Relaxed structures from a DFT study of Ru at the Σ3 (112)[1-10] symmetric tilt grain boundary in fcc Rh

They can include metastable forms and reference structures, such as a clean host or a free molecule. Learned potentials proposed many of the starting structures, and made any amorphous part.

A periodic cell (Rh127Ru), relaxed in r2SCAN with the first 24 atoms held:
128
Lattice="5.3749 6.5829 0 -5.3749 6.5829 0 0 0 25.2378" pbc="T T T"
Rh 0.672 1.58 0.533
Rh -2.016 8.163 0.533
Rh 0.672 8.163 0.533
Rh 3.359 8.163 0.533
Rh -3.359 6.036 1.347
Rh -0.672 6.036 1.347
Rh 2.016 6.036 1.347
Rh 4.703 6.036 1.347
Rh -2.016 3.812 1.971
Rh 0.672 3.812 1.971
Rh -2.016 10.395 1.971
Rh 0.672 10.395 1.971
Rh -4.703 7.104 23.267
Rh -2.016 7.104 23.267
Rh 0.672 7.104 23.267
Rh 3.359 7.104 23.267
Rh -0.672 2.744 23.891
Rh 2.016 2.744 23.891
Rh -0.672 9.327 23.891
Rh 2.016 9.327 23.891
Rh -2.016 4.871 24.705
Rh 0.672 4.871 24.705
Rh 3.359 4.871 24.705
Rh 0.672 11.454 24.705
Rh -0.671 1.645 2.815
Rh -3.359 8.229 2.816
Rh -0.672 8.229 2.816
Rh 2.015 8.228 2.815
Rh -4.703 6.024 3.644
Rh -2.016 6.025 3.645
Rh 0.672 6.024 3.644
Rh 3.359 6.025 3.645
Rh -0.674 3.836 4.333
Rh 2.015 3.837 4.336
Rh -0.673 10.419 4.336
Rh 2.016 10.419 4.333
Rh 0.673 1.65 5.15
Rh 0.67 8.233 5.15
Rh -2.016 8.234 5.151
Rh 3.359 8.235 5.151
Rh -3.36 6.044 5.955
Rh -0.674 6.044 5.956
Rh 2.014 6.043 5.954
Rh 4.702 6.043 5.954
Rh -2.015 3.837 6.665
Rh 0.671 3.841 6.661
Rh -2.015 10.424 6.669
Rh 0.673 10.424 6.661
Rh -0.671 1.65 7.472
Rh -3.36 8.234 7.472
Rh -0.674 8.234 7.473
Rh 2.012 8.233 7.472
Rh -4.702 6.046 8.285
Rh -2.016 6.042 8.284
Rh 0.671 6.046 8.285
Rh 3.359 6.05 8.28
Rh -0.671 3.858 8.975
Rh 2.026 3.866 8.991
Rh -0.685 10.449 8.99
Rh 2.012 10.441 8.975
Rh 0.669 1.652 9.802
Rh 0.672 8.235 9.802
Rh 3.358 8.234 9.806
Rh -2.017 8.255 9.817
Rh -3.361 6.067 10.646
Rh -0.672 6.066 10.646
Rh 2.021 6.061 10.655
Rh 4.696 6.061 10.655
Rh -2.017 3.84 11.269
Rh 0.682 3.841 11.27
Ru -2.016 10.411 11.27
Rh 0.66 10.424 11.27
Rh -0.674 1.718 12.086
Rh -3.358 8.305 12.087
Rh -0.677 8.305 12.087
Rh 2.014 8.301 12.087
Rh 2.031 4.983 13.146
Rh -0.692 11.566 13.145
Rh -3.366 4.991 13.151
Rh -0.67 4.992 13.151
Rh -4.705 7.121 13.96
Rh -2.017 7.117 13.958
Rh 0.672 7.12 13.96
Rh 3.359 7.121 13.96
Rh -0.673 2.762 14.594
Rh 2.015 2.76 14.598
Rh -0.675 9.343 14.598
Rh 2.014 9.344 14.594
Rh -2.017 4.93 15.432
Rh 0.67 4.932 15.434
Rh 3.358 4.93 15.438
Rh 0.671 11.514 15.434
Rh -3.36 7.137 16.259
Rh -0.673 7.137 16.259
Rh 2.014 7.138 16.261
Rh 4.702 7.138 16.261
Rh -2.017 2.743 16.955
Rh 0.671 2.743 16.956
Rh -2.017 9.325 16.958
Rh 0.67 9.326 16.955
Rh -3.36 4.931 17.769
Rh -0.673 4.931 17.769
Rh 2.014 4.932 17.769
Rh -0.673 11.515 17.769
Rh -4.703 7.122 18.572
Rh -2.016 7.123 18.571
Rh 0.671 7.122 18.572
Rh 3.359 7.123 18.57
Rh -0.673 2.743 19.285
Rh 2.014 2.743 19.285
Rh -0.673 9.326 19.285
Rh 2.014 9.325 19.285
Rh -2.016 4.934 20.087
Rh 0.672 4.934 20.089
Rh 3.359 4.934 20.089
Rh 0.672 11.517 20.089
Rh -3.36 7.122 20.902
Rh -0.672 7.122 20.902
Rh 2.016 7.122 20.902
Rh 4.702 7.122 20.902
Rh -2.016 2.728 21.595
Rh 0.671 2.727 21.595
Rh -2.016 9.31 21.595
Rh 0.672 9.31 21.595
Rh -3.359 4.935 22.422
Rh -0.672 4.935 22.422
Rh 2.015 4.935 22.423
Rh -0.672 11.518 22.423

A periodic cell (Rh127Ru), relaxed in r2SCAN with the first 24 atoms held:
128
Lattice="5.3749 6.5829 0 -5.3749 6.5829 0 0 0 25.2378" pbc="T T T"
Rh 0.672 1.58 0.533
Rh -2.016 8.163 0.533
Rh 0.672 8.163 0.533
Rh 3.359 8.163 0.533
Rh -3.359 6.036 1.347
Rh -0.672 6.036 1.347
Rh 2.016 6.036 1.347
Rh 4.703 6.036 1.347
Rh -2.016 3.812 1.971
Rh 0.672 3.812 1.971
Rh -2.016 10.395 1.971
Rh 0.672 10.395 1.971
Rh -4.703 7.104 23.267
Rh -2.016 7.104 23.267
Rh 0.672 7.104 23.267
Rh 3.359 7.104 23.267
Rh -0.672 2.744 23.891
Rh 2.016 2.744 23.891
Rh -0.672 9.327 23.891
Rh 2.016 9.327 23.891
Rh -2.016 4.871 24.705
Rh 0.672 4.871 24.705
Rh 3.359 4.871 24.705
Rh 0.672 11.454 24.705
Rh -0.672 1.644 2.814
Rh -3.359 8.227 2.816
Rh -0.672 8.228 2.816
Rh 2.016 8.227 2.814
Rh -4.702 6.02 3.645
Rh -2.016 6.021 3.646
Rh 0.67 6.02 3.645
Rh 3.359 6.022 3.647
Rh -0.674 3.832 4.337
Rh 2.014 3.832 4.337
Rh -0.673 10.415 4.337
Rh 2.015 10.415 4.337
Rh 0.67 1.645 5.146
Rh 0.673 8.228 5.146
Rh -2.016 8.227 5.152
Rh 3.359 8.226 5.15
Rh -3.36 6.038 5.958
Rh -0.675 6.037 5.958
Rh 2.012 6.037 5.957
Rh 4.703 6.037 5.956
Rh -2.016 3.827 6.664
Rh 0.672 3.833 6.668
Rh -2.016 10.415 6.664
Rh 0.672 10.416 6.668
Rh -0.672 1.643 7.473
Rh -3.352 8.226 7.483
Rh -0.682 8.226 7.483
Rh 2.013 8.226 7.473
Rh -4.704 6.042 8.283
Rh 0.672 6.041 8.283
Rh 3.359 6.038 8.287
Rh -2.016 6.053 8.298
Rh 2.02 3.84 8.978
Rh -0.673 3.852 8.974
Rh -0.68 10.422 8.978
Rh 2.013 10.435 8.974
Rh 0.686 1.646 9.805
Ru -2.017 8.227 9.823
Rh 0.654 8.229 9.806
Rh 3.357 8.228 9.805
Rh -3.351 6.073 10.646
Rh -0.683 6.073 10.647
Rh 2.011 6.063 10.646
Rh 4.705 6.063 10.646
Rh -2.018 3.835 11.268
Rh 0.669 3.834 11.271
Rh -2.018 10.424 11.257
Rh 0.671 10.417 11.271
Rh -0.673 1.713 12.086
Rh -3.358 8.306 12.087
Rh -0.678 8.306 12.087
Rh 2.013 8.296 12.086
Rh -3.362 4.994 13.149
Rh -0.675 4.994 13.149
Rh 2.013 4.99 13.149
Rh -0.676 11.573 13.149
Rh -4.707 7.118 13.959
Rh -2.017 7.121 13.959
Rh 0.673 7.118 13.959
Rh 3.358 7.119 13.958
Rh -0.674 2.761 14.589
Rh 2.013 2.76 14.594
Rh -0.674 9.343 14.594
Rh 2.013 9.344 14.589
Rh -2.018 4.93 15.433
Rh 0.668 4.928 15.434
Rh 3.357 4.928 15.432
Rh 0.671 11.511 15.434
Rh -3.361 7.137 16.258
Rh -0.674 7.137 16.258
Rh 2.014 7.137 16.258
Rh 4.702 7.136 16.258
Rh -2.017 2.742 16.954
Rh 0.67 2.741 16.954
Rh -2.017 9.325 16.957
Rh 0.67 9.324 16.954
Rh -3.361 4.931 17.767
Rh -0.673 4.931 17.767
Rh 2.014 4.931 17.767
Rh -0.674 11.514 17.767
Rh -4.704 7.122 18.569
Rh -2.016 7.122 18.57
Rh 0.671 7.122 18.569
Rh 3.358 7.122 18.569
Rh -0.674 2.742 19.284
Rh 2.014 2.742 19.285
Rh -0.673 9.325 19.285
Rh 2.014 9.325 19.284
Rh -2.016 4.933 20.087
Rh 0.671 4.933 20.088
Rh 3.358 4.934 20.088
Rh 0.671 11.516 20.088
Rh -3.36 7.122 20.901
Rh -0.673 7.122 20.901
Rh 2.015 7.122 20.901
Rh 4.702 7.122 20.901
Rh -2.016 2.727 21.594
Rh 0.671 2.727 21.594
Rh -2.016 9.31 21.594
Rh 0.671 9.309 21.594
Rh -3.359 4.935 22.422
Rh -0.672 4.935 22.422
Rh 2.015 4.935 22.422
Rh -0.672 11.518 22.422

A periodic cell (Rh127Ru), relaxed in r2SCAN with the first 24 atoms held:
128
Lattice="5.3749 6.5829 0 -5.3749 6.5829 0 0 0 25.2378" pbc="T T T"
Rh 0.672 1.58 0.533
Rh -2.016 8.163 0.533
Rh 0.672 8.163 0.533
Rh 3.359 8.163 0.533
Rh -3.359 6.036 1.347
Rh -0.672 6.036 1.347
Rh 2.016 6.036 1.347
Rh 4.703 6.036 1.347
Rh -2.016 3.812 1.971
Rh 0.672 3.812 1.971
Rh -2.016 10.395 1.971
Rh 0.672 10.395 1.971
Rh -4.703 7.104 23.267
Rh -2.016 7.104 23.267
Rh 0.672 7.104 23.267
Rh 3.359 7.104 23.267
Rh -0.672 2.744 23.891
Rh 2.016 2.744 23.891
Rh -0.672 9.327 23.891
Rh 2.016 9.327 23.891
Rh -2.016 4.871 24.705
Rh 0.672 4.871 24.705
Rh 3.359 4.871 24.705
Rh 0.672 11.454 24.705
Rh -0.672 1.643 2.818
Rh -3.359 8.226 2.815
Rh -0.672 8.226 2.815
Rh 2.015 8.226 2.815
Rh -4.703 6.018 3.646
Rh -2.015 6.019 3.645
Rh 0.672 6.019 3.645
Rh 3.359 6.018 3.646
Rh -0.673 3.832 4.338
Rh 2.014 3.83 4.337
Rh -0.673 10.413 4.337
Rh 2.014 10.413 4.337
Rh 0.671 1.643 5.147
Rh 3.359 8.226 5.147
Rh -2.016 8.226 5.151
Rh 0.671 8.226 5.151
Rh -3.36 6.034 5.955
Rh -0.674 6.035 5.957
Rh 2.013 6.034 5.955
Rh 4.701 6.035 5.956
Rh -2.016 3.83 6.669
Rh 0.672 3.83 6.669
Rh -2.016 10.412 6.67
Rh 0.672 10.412 6.67
Rh -0.673 1.636 7.471
Rh -3.364 8.222 7.466
Rh -0.673 8.221 7.473
Rh 2.017 8.222 7.466
Rh -4.701 6.034 8.288
Rh -2.015 6.035 8.29
Rh 0.67 6.034 8.29
Rh 3.357 6.034 8.288
Rh -0.674 3.839 8.975
Rh 2.014 3.846 8.98
Rh -0.674 10.43 8.976
Rh 2.014 10.429 8.98
Rh 0.673 1.639 9.806
Rh -2.008 8.219 9.82
Rh 0.661 8.219 9.819
Rh 3.355 8.221 9.806
Rh -3.36 6.059 10.65
Rh 2.013 6.059 10.65
Rh 4.701 6.056 10.648
Rh -0.674 6.069 10.678
Rh -2.018 3.83 11.271
Rh 0.67 3.83 11.272
Rh -2.008 10.4 11.286
Rh 0.66 10.399 11.286
Rh -0.674 1.706 12.087
Rh -3.349 8.291 12.088
Ru -0.674 8.298 12.072
Rh 2.001 8.291 12.088
Rh -3.364 4.996 13.152
Rh -0.675 4.989 13.153
Rh 2.014 4.996 13.151
Rh -0.675 11.59 13.153
Rh -2.009 7.125 13.944
Rh 0.661 7.125 13.944
Rh -4.701 7.125 13.962
Rh 3.354 7.125 13.962
Rh -0.674 2.763 14.59
Rh 2.014 2.765 14.593
Rh 2.013 9.348 14.593
Rh -0.674 9.354 14.569
Rh -2.017 4.934 15.433
Rh 0.669 4.934 15.434
Rh 3.357 4.933 15.434
Rh 0.669 11.516 15.434
Rh -3.36 7.141 16.261
Rh -0.674 7.142 16.254
Rh 2.012 7.141 16.261
Rh 4.701 7.139 16.261
Rh -2.017 2.744 16.954
Rh 0.67 2.744 16.954
Rh -2.018 9.326 16.953
Rh 0.67 9.326 16.953
Rh -3.361 4.933 17.767
Rh -0.674 4.935 17.765
Rh 2.013 4.933 17.767
Rh -0.674 11.515 17.767
Rh -4.703 7.124 18.57
Rh -2.015 7.124 18.57
Rh 0.67 7.125 18.57
Rh 3.358 7.125 18.57
Rh -0.673 2.745 19.283
Rh 2.014 2.744 19.285
Rh -0.674 9.327 19.284
Rh 2.014 9.327 19.285
Rh -2.016 4.935 20.088
Rh 0.671 4.936 20.087
Rh 3.358 4.935 20.088
Rh 0.671 11.518 20.088
Rh -3.36 7.123 20.901
Rh -0.673 7.123 20.901
Rh 2.015 7.122 20.901
Rh 4.702 7.123 20.898
Rh -2.016 2.728 21.593
Rh 0.672 2.728 21.593
Rh -2.016 9.311 21.594
Rh 0.671 9.311 21.594
Rh -3.36 4.935 22.422
Rh -0.672 4.935 22.422
Rh 2.015 4.936 22.422
Rh -0.672 11.519 22.422

A periodic cell (Rh127Ru), relaxed in r2SCAN with the first 24 atoms held:
128
Lattice="5.3749 6.5829 0 -5.3749 6.5829 0 0 0 25.2378" pbc="T T T"
Rh 0.672 1.58 0.533
Rh -2.016 8.163 0.533
Rh 0.672 8.163 0.533
Rh 3.359 8.163 0.533
Rh -3.359 6.036 1.347
Rh -0.672 6.036 1.347
Rh 2.016 6.036 1.347
Rh 4.703 6.036 1.347
Rh -2.016 3.812 1.971
Rh 0.672 3.812 1.971
Rh -2.016 10.395 1.971
Rh 0.672 10.395 1.971
Rh -4.703 7.104 23.267
Rh -2.016 7.104 23.267
Rh 0.672 7.104 23.267
Rh 3.359 7.104 23.267
Rh -0.672 2.744 23.891
Rh 2.016 2.744 23.891
Rh -0.672 9.327 23.891
Rh 2.016 9.327 23.891
Rh -2.016 4.871 24.705
Rh 0.672 4.871 24.705
Rh 3.359 4.871 24.705
Rh 0.672 11.454 24.705
Rh -0.672 1.646 2.817
Rh -3.358 8.227 2.816
Rh -0.672 8.228 2.817
Rh 2.014 8.226 2.816
Rh -4.703 6.019 3.645
Rh -2.015 6.02 3.646
Rh 0.672 6.02 3.646
Rh 3.359 6.019 3.645
Rh -0.673 3.83 4.338
Rh 2.012 3.831 4.332
Rh -0.673 10.415 4.338
Rh 2.017 10.414 4.332
Rh 0.673 1.643 5.151
Rh -2.016 8.227 5.152
Rh 0.67 8.227 5.153
Rh 3.357 8.226 5.151
Rh -3.361 6.035 5.956
Rh -0.674 6.031 5.954
Rh 2.013 6.035 5.956
Rh 4.701 6.036 5.95
Rh -2.018 3.831 6.669
Rh 0.674 3.831 6.669
Rh -2.007 10.417 6.68
Rh 0.662 10.417 6.68
Rh -0.673 1.64 7.472
Rh -3.36 8.225 7.468
Rh -0.673 8.235 7.479
Rh 2.014 8.225 7.468
Rh -4.712 6.022 8.291
Rh -2.019 6.035 8.286
Rh 0.674 6.035 8.286
Rh 3.367 6.022 8.291
Rh -0.673 3.846 8.976
Rh 2.029 3.845 8.977
Ru -0.673 10.434 8.978
Rh 1.998 10.428 8.977
Rh 0.672 1.638 9.802
Rh -2.011 8.232 9.799
Rh 0.664 8.231 9.799
Rh 3.355 8.221 9.802
Rh 4.701 6.048 10.64
Rh -0.674 6.054 10.643
Rh -3.364 6.05 10.653
Rh 2.017 6.051 10.653
Rh -2.018 3.829 11.271
Rh 0.671 3.829 11.271
Rh -2.011 10.403 11.268
Rh 0.664 10.403 11.268
Rh -0.674 1.711 12.088
Rh -3.364 8.286 12.085
Rh -0.674 8.284 12.088
Rh 2.015 8.286 12.085
Rh -3.362 4.997 13.151
Rh -0.675 4.995 13.15
Rh 2.012 4.997 13.151
Rh -0.675 11.577 13.152
Rh -4.706 7.12 13.963
Rh -2.018 7.122 13.964
Rh 0.67 7.122 13.964
Rh 3.359 7.12 13.963
Rh -0.674 2.763 14.592
Rh 2.013 2.763 14.589
Rh -0.674 9.345 14.59
Rh 2.013 9.346 14.589
Rh -2.018 4.931 15.433
Rh 0.67 4.931 15.433
Rh 3.357 4.931 15.433
Rh 0.67 11.513 15.433
Rh -3.361 7.138 16.262
Rh -0.674 7.138 16.261
Rh 2.014 7.138 16.262
Rh 4.701 7.138 16.261
Rh -2.017 2.743 16.954
Rh 0.67 2.743 16.954
Rh -2.018 9.326 16.954
Rh 0.67 9.326 16.954
Rh -3.361 4.932 17.767
Rh -0.674 4.932 17.767
Rh 2.014 4.932 17.767
Rh -0.674 11.514 17.768
Rh -4.704 7.122 18.571
Rh -2.016 7.123 18.571
Rh 0.671 7.123 18.571
Rh 3.359 7.123 18.571
Rh -0.673 2.743 19.284
Rh 2.014 2.743 19.284
Rh -0.674 9.326 19.284
Rh 2.014 9.326 19.284
Rh -2.016 4.934 20.088
Rh 0.671 4.934 20.088
Rh 3.359 4.934 20.088
Rh 0.671 11.517 20.088
Rh -3.36 7.122 20.902
Rh -0.672 7.122 20.901
Rh 2.015 7.122 20.902
Rh 4.702 7.122 20.901
Rh -2.016 2.727 21.594
Rh 0.671 2.727 21.594
Rh -2.016 9.31 21.594
Rh 0.671 9.31 21.594
Rh -3.359 4.935 22.422
Rh -0.672 4.935 22.422
Rh 2.015 4.935 22.422
Rh -0.672 11.518 22.422

A periodic cell (Rh127Ru), relaxed in r2SCAN with the first 24 atoms held:
128
Lattice="5.3749 6.5829 0 -5.3749 6.5829 0 0 0 25.2378" pbc="T T T"
Rh 0.672 1.58 0.533
Rh -2.016 8.163 0.533
Rh 0.672 8.163 0.533
Rh 3.359 8.163 0.533
Rh -3.359 6.036 1.347
Rh -0.672 6.036 1.347
Rh 2.016 6.036 1.347
Rh 4.703 6.036 1.347
Rh -2.016 3.812 1.971
Rh 0.672 3.812 1.971
Rh -2.016 10.395 1.971
Rh 0.672 10.395 1.971
Rh -4.703 7.104 23.267
Rh -2.016 7.104 23.267
Rh 0.672 7.104 23.267
Rh 3.359 7.104 23.267
Rh -0.672 2.744 23.891
Rh 2.016 2.744 23.891
Rh -0.672 9.327 23.891
Rh 2.016 9.327 23.891
Rh -2.016 4.871 24.705
Rh 0.672 4.871 24.705
Rh 3.359 4.871 24.705
Rh 0.672 11.454 24.705
Rh -0.672 1.644 2.816
Rh -3.36 8.227 2.816
Rh -0.672 8.229 2.815
Rh 2.016 8.227 2.816
Rh -4.704 6.02 3.646
Rh -2.015 6.02 3.641
Rh 0.67 6.02 3.64
Rh 3.36 6.02 3.646
Rh -0.673 3.832 4.337
Rh 2.015 3.832 4.337
Rh -0.673 10.415 4.337
Rh 2.014 10.415 4.337
Rh 0.671 1.643 5.151
Rh -2.016 8.226 5.151
Rh 0.672 8.226 5.15
Rh 3.359 8.226 5.151
Rh -3.358 6.035 5.951
Rh -0.674 6.034 5.953
Rh 2.01 6.035 5.95
Rh 4.701 6.035 5.956
Rh -2.016 3.831 6.668
Rh 0.673 3.831 6.668
Rh -2.016 10.416 6.668
Rh 0.672 10.416 6.668
Rh -0.673 1.642 7.47
Rh -3.361 8.222 7.472
Rh -0.673 8.217 7.469
Rh 2.015 8.222 7.473
Rh -4.713 6.036 8.306
Rh -2.018 6.037 8.286
Rh 0.673 6.037 8.286
Rh 3.368 6.036 8.306
Rh -0.673 3.85 8.977
Rh 2.013 3.851 8.973
Rh -0.673 10.43 8.976
Rh 2.015 10.434 8.973
Rh 0.666 1.633 9.809
Rh -2.018 8.225 9.806
Rh 0.67 8.225 9.806
Rh 3.361 8.216 9.81
Ru 4.701 6.065 10.614
Rh -3.376 6.057 10.656
Rh -0.673 6.058 10.651
Rh 2.03 6.057 10.657
Rh -2.018 3.83 11.272
Rh 0.671 3.83 11.271
Rh -2.012 10.424 11.265
Rh 0.665 10.423 11.265
Rh -0.674 1.69 12.081
Rh -3.363 8.289 12.091
Rh -0.674 8.294 12.086
Rh 2.015 8.289 12.091
Rh -0.675 11.595 13.138
Rh -3.363 4.994 13.152
Rh -0.675 4.995 13.151
Rh 2.013 4.995 13.152
Rh -4.701 7.124 13.966
Rh -2.016 7.123 13.963
Rh 0.669 7.123 13.963
Rh 3.355 7.124 13.966
Rh -0.674 2.763 14.591
Rh 2.016 2.765 14.594
Rh -0.674 9.35 14.588
Rh 2.011 9.348 14.594
Rh -2.018 4.932 15.433
Rh 0.67 4.932 15.433
Rh 3.359 4.933 15.431
Rh 0.668 11.515 15.431
Rh -3.36 7.14 16.263
Rh -0.673 7.139 16.262
Rh 2.014 7.14 16.263
Rh 4.702 7.14 16.259
Rh -2.017 2.745 16.956
Rh 0.67 2.745 16.955
Rh -2.016 9.328 16.954
Rh 0.669 9.328 16.954
Rh -3.361 4.933 17.767
Rh -0.674 4.934 17.767
Rh 2.014 4.933 17.767
Rh -0.673 11.516 17.768
Rh -4.703 7.123 18.571
Rh -2.016 7.124 18.572
Rh 0.671 7.124 18.572
Rh 3.359 7.123 18.571
Rh -0.673 2.744 19.284
Rh 2.014 2.744 19.284
Rh -0.673 9.327 19.285
Rh 2.014 9.327 19.284
Rh -2.016 4.935 20.088
Rh 0.671 4.935 20.088
Rh 3.359 4.935 20.088
Rh 0.671 11.518 20.089
Rh -3.36 7.123 20.902
Rh -0.672 7.123 20.902
Rh 2.015 7.123 20.902
Rh 4.702 7.123 20.901
Rh -2.016 2.728 21.594
Rh 0.672 2.728 21.594
Rh -2.016 9.311 21.594
Rh 0.671 9.311 21.594
Rh -3.359 4.935 22.422
Rh -0.672 4.935 22.422
Rh 2.015 4.935 22.422
Rh -0.672 11.518 22.423

A slab (Rh127Ru), relaxed in r2SCAN with the first 24 atoms held:
128
Lattice="5.3749 6.5829 0 -5.3749 6.5829 0 0 0 36.99" pbc="T T F"
Rh -4.706 7.118 16.522
Rh -2.018 7.118 16.522
Rh 0.669 7.118 16.522
Rh 3.356 7.118 16.522
Rh -0.675 2.756 17.149
Rh 2.013 2.756 17.149
Rh -0.675 9.339 17.149
Rh 2.013 9.339 17.149
Rh -2.019 4.884 17.958
Rh 0.669 4.884 17.958
Rh 3.357 4.884 17.958
Rh 0.669 11.467 17.958
Rh 0.669 1.593 19.028
Rh -2.018 8.175 19.028
Rh 0.669 8.175 19.028
Rh 3.356 8.175 19.028
Rh -3.362 6.047 19.837
Rh -0.675 6.047 19.837
Rh 2.013 6.048 19.837
Rh 4.7 6.047 19.837
Rh -2.019 3.826 20.464
Rh 0.669 3.826 20.464
Rh -2.018 10.409 20.464
Rh 0.669 10.409 20.464
Rh -3.363 5.003 6.495
Rh -0.675 5.003 6.495
Rh 2.012 5.003 6.495
Rh -0.675 11.586 6.495
Rh -4.708 7.145 7.214
Rh -2.021 7.145 7.214
Rh 0.667 7.145 7.214
Rh 3.354 7.145 7.214
Rh -0.676 2.736 7.859
Rh 2.012 2.736 7.859
Rh -0.676 9.319 7.859
Rh 2.012 9.319 7.859
Rh -2.019 4.94 8.712
Rh 0.668 4.94 8.713
Rh 3.356 4.94 8.712
Rh 0.668 11.523 8.713
Rh -3.364 7.163 9.508
Rh -0.676 7.163 9.508
Rh 2.011 7.163 9.508
Rh 4.699 7.163 9.508
Rh -2.019 2.761 10.219
Rh 0.669 2.761 10.219
Rh -2.019 9.344 10.219
Rh 0.669 9.344 10.219
Rh -3.362 4.942 11.011
Rh -0.675 4.942 11.011
Rh 2.013 4.942 11.011
Rh -0.675 11.525 11.011
Rh -4.706 7.135 11.807
Rh -2.019 7.135 11.807
Rh 0.669 7.135 11.807
Rh 3.356 7.135 11.807
Rh -0.675 2.757 12.542
Rh 2.013 2.757 12.542
Rh -0.675 9.34 12.542
Rh 2.013 9.34 12.542
Rh -2.019 4.953 13.347
Rh 0.669 4.953 13.348
Rh 3.356 4.953 13.347
Rh 0.669 11.536 13.347
Rh -3.362 7.14 14.148
Rh -0.675 7.14 14.148
Rh 2.013 7.14 14.148
Rh 4.7 7.14 14.148
Rh -2.018 2.742 14.848
Rh 0.669 2.742 14.848
Rh -2.019 9.325 14.848
Rh 0.669 9.325 14.848
Rh -3.362 4.951 15.678
Rh -0.675 4.951 15.678
Rh 2.013 4.951 15.678
Rh -0.675 11.534 15.678
Rh -0.675 1.659 21.307
Rh -3.362 8.242 21.307
Rh -0.675 8.242 21.308
Rh 2.013 8.242 21.307
Rh -4.705 6.032 22.138
Rh -2.019 6.034 22.139
Rh 0.667 6.032 22.138
Rh 3.356 6.035 22.14
Rh -0.675 3.849 22.84
Rh 2.012 3.848 22.837
Rh -0.675 10.431 22.838
Rh 2.012 10.432 22.84
Rh 0.666 1.661 23.632
Rh -2.019 8.243 23.642
Rh 0.671 8.244 23.632
Rh 3.356 8.242 23.641
Rh -3.361 6.049 24.448
Rh -0.676 6.048 24.448
Rh 2.011 6.048 24.445
Rh 4.702 6.047 24.445
Rh -2.019 3.837 25.176
Rh 0.669 3.841 25.181
Rh -2.019 10.426 25.175
Rh 0.669 10.424 25.181
Rh -0.673 1.65 25.977
Rh -3.353 8.235 25.983
Rh -0.684 8.235 25.982
Rh 2.01 8.232 25.977
Rh -4.708 6.051 26.764
Rh -2.019 6.07 26.78
Rh 0.669 6.051 26.765
Rh 3.356 6.053 26.766
Rh -0.674 3.87 27.478
Rh 2.018 3.857 27.481
Rh -0.684 10.44 27.481
Rh 2.009 10.453 27.478
Rh 0.685 1.645 28.272
Ru -2.019 8.243 28.301
Rh 0.65 8.228 28.272
Rh 3.356 8.234 28.273
Rh -3.355 6.034 29.112
Rh -0.685 6.034 29.113
Rh 2.007 6.029 29.118
Rh 4.703 6.029 29.118
Rh 0.67 3.85 29.778
Rh -2.021 3.854 29.767
Rh -2.021 10.436 29.774
Rh 0.663 10.433 29.778
Rh -0.681 1.713 30.486
Rh -3.353 8.3 30.491
Rh -0.687 8.299 30.491
Rh 2.018 8.296 30.485
